Relaxed structures from a DFT study of Fe in place of Ti paired with a vacancy of O at the 180° domain wall on (100) in tetragonal PbTiO3

They can include metastable forms and reference structures, such as a clean host or a free molecule. Learned potentials proposed many of the starting structures, and made any amorphous part.

The defect with the wall at one place (FeO107Pb36Ti35, charge +1, net moment 5 μB), relaxed in r2SCAN+rVV10:
179
Lattice="8.2658 0 0 0 7.8106 0 0.0004 0.0001 35.1343" pbc="T T T"
O 2.016 1.869 0
O 6.147 1.872 0
O 2.018 5.776 -0.001
O 6.149 5.773 0
O 0.061 1.92 1.924
O 4.196 1.918 1.929
Ti 1.873 2.005 1.932
Ti 6.009 2.003 1.932
O 0.062 5.824 1.923
O 4.194 5.824 1.927
Ti 1.875 5.91 1.926
Ti 6.006 5.909 1.935
O 2.133 3.878 1.97
O 6.265 3.879 1.97
O 2.131 7.784 1.971
O 6.264 7.784 1.969
Pb 3.769 0.035 3.873
Pb 7.897 0.026 3.876
O 2.176 1.925 3.909
O 6.309 1.924 3.908
Pb 3.766 3.928 3.873
Pb 7.894 3.935 3.877
O 2.175 5.829 3.902
O 6.311 5.83 3.906
Ti 1.859 1.949 5.837
Ti 6.002 1.949 5.836
Ti 1.866 5.855 5.813
Ti 5.993 5.854 5.84
O 0.09 1.935 5.857
O 4.228 1.935 5.858
O 2.189 3.889 5.867
O 6.316 3.89 5.865
O 0.094 5.841 5.854
O 4.222 5.841 5.85
O 2.189 7.796 5.866
O 6.316 7.795 5.865
Pb 3.789 0.006 7.764
O 2.2 1.936 7.818
O 6.316 1.936 7.817
Pb 3.788 3.886 7.764
Pb 7.902 3.911 7.779
O 2.202 5.842 7.792
O 6.317 5.841 7.812
Pb 7.902 7.792 7.779
Ti 1.862 1.941 9.741
Ti 6.051 1.941 9.749
O 0.109 5.843 9.723
Ti 1.873 5.847 9.669
O 0.098 1.938 9.765
O 4.259 1.938 9.823
O 2.213 3.887 9.768
O 6.328 3.892 9.784
O 4.24 5.843 9.776
Ti 6.008 5.847 9.761
O 2.212 7.801 9.769
O 6.328 7.795 9.783
Pb 3.849 0.08 11.639
Pb 3.849 3.804 11.636
O 2.231 1.94 11.745
O 6.357 1.937 11.722
Pb 7.898 3.9 11.74
O 2.163 5.842 11.659
O 6.331 5.843 11.738
Pb 7.899 7.794 11.74
Ti 1.986 5.846 13.437
O 0.135 1.938 13.673
Ti 1.901 1.941 13.699
O 4.268 1.939 13.672
Ti 6.051 1.942 13.695
O 6.327 3.904 13.656
Ti 5.945 5.846 13.691
O 6.329 7.781 13.658
O 2.222 3.939 13.785
O 0.225 5.843 13.784
O 4.158 5.844 13.76
O 2.222 7.751 13.781
O 2.262 1.938 15.614
O 6.308 1.934 15.614
Pb 7.979 3.977 15.649
O 6.312 5.841 15.594
Pb 7.976 7.727 15.648
Pb 3.899 0.108 15.69
Pb 3.899 3.779 15.687
O 4.26 1.935 17.54
O 2.204 3.91 17.457
O 0.069 5.833 17.457
O 4.215 5.842 17.48
O 2.203 7.78 17.46
O 0.093 1.938 17.552
Ti 1.867 1.948 17.566
Ti 6.058 1.951 17.578
O 6.311 3.889 17.558
Ti 6.004 5.855 17.564
O 6.315 7.794 17.556
Fe 1.896 5.853 17.767
Pb 7.9 0.003 19.52
O 2.19 1.929 19.491
O 6.341 1.921 19.51
Pb 7.904 3.96 19.514
O 6.304 5.832 19.504
Pb 3.778 0.044 19.554
Pb 3.776 3.919 19.559
O 2.206 5.822 19.609
O 6.277 3.88 21.44
O 6.281 7.782 21.445
O 0.07 1.921 21.501
O 4.216 1.914 21.468
Ti 1.875 2.003 21.499
Ti 6.033 2.005 21.484
O 2.154 3.87 21.471
O 0.066 5.826 21.514
O 4.212 5.826 21.52
Ti 1.878 5.915 21.532
Ti 6.021 5.908 21.496
O 2.149 7.794 21.47
Pb 4.113 0.196 23.44
O 2.03 1.872 23.428
O 6.154 1.872 23.42
Pb 4.105 4.095 23.448
O 2.028 5.77 23.447
O 6.166 5.772 23.428
Pb 8.233 0.19 23.452
Pb 8.227 4.093 23.454
O 3.992 1.923 25.35
O 8.121 1.924 25.343
Ti 2.18 2.01 25.378
Ti 6.309 2.01 25.378
O 1.919 3.881 25.395
O 6.052 3.882 25.386
O 3.994 5.828 25.351
O 8.123 5.828 25.351
Ti 2.183 5.916 25.391
Ti 6.311 5.915 25.38
O 1.918 7.787 25.392
O 6.051 7.788 25.383
Pb 0.296 0.037 27.338
Pb 4.429 0.037 27.337
O 1.879 1.926 27.333
O 6.016 1.927 27.33
Pb 0.295 3.94 27.338
Pb 4.428 3.942 27.338
O 1.881 5.832 27.337
O 6.014 5.833 27.332
O 3.974 1.936 29.28
O 8.106 1.936 29.282
Ti 2.201 1.962 29.282
Ti 6.333 1.962 29.283
O 1.878 3.893 29.283
O 6.011 3.893 29.282
O 3.974 5.841 29.283
O 8.106 5.842 29.283
Ti 2.201 5.867 29.286
Ti 6.334 5.867 29.283
O 1.878 7.798 29.283
O 6.01 7.799 29.282
Pb 0.295 0.036 31.227
Pb 4.427 0.036 31.227
O 1.879 1.927 31.232
O 6.012 1.927 31.232
Pb 0.292 3.94 31.228
Pb 4.425 3.941 31.228
O 1.878 5.832 31.233
O 6.011 5.833 31.232
O 3.986 1.924 33.216
O 8.119 1.923 33.216
Ti 2.174 2.01 33.186
Ti 6.308 2.009 33.185
O 1.913 3.882 33.175
O 6.046 3.882 33.175
O 3.986 5.828 33.217
O 8.119 5.829 33.218
Ti 2.174 5.914 33.185
Ti 6.307 5.915 33.187
O 1.911 7.787 33.175
O 6.044 7.788 33.176
Pb 4.111 0.19 35.113
Pb 8.244 0.188 35.113
Pb 4.105 4.094 35.114
Pb 8.229 4.095 35.118
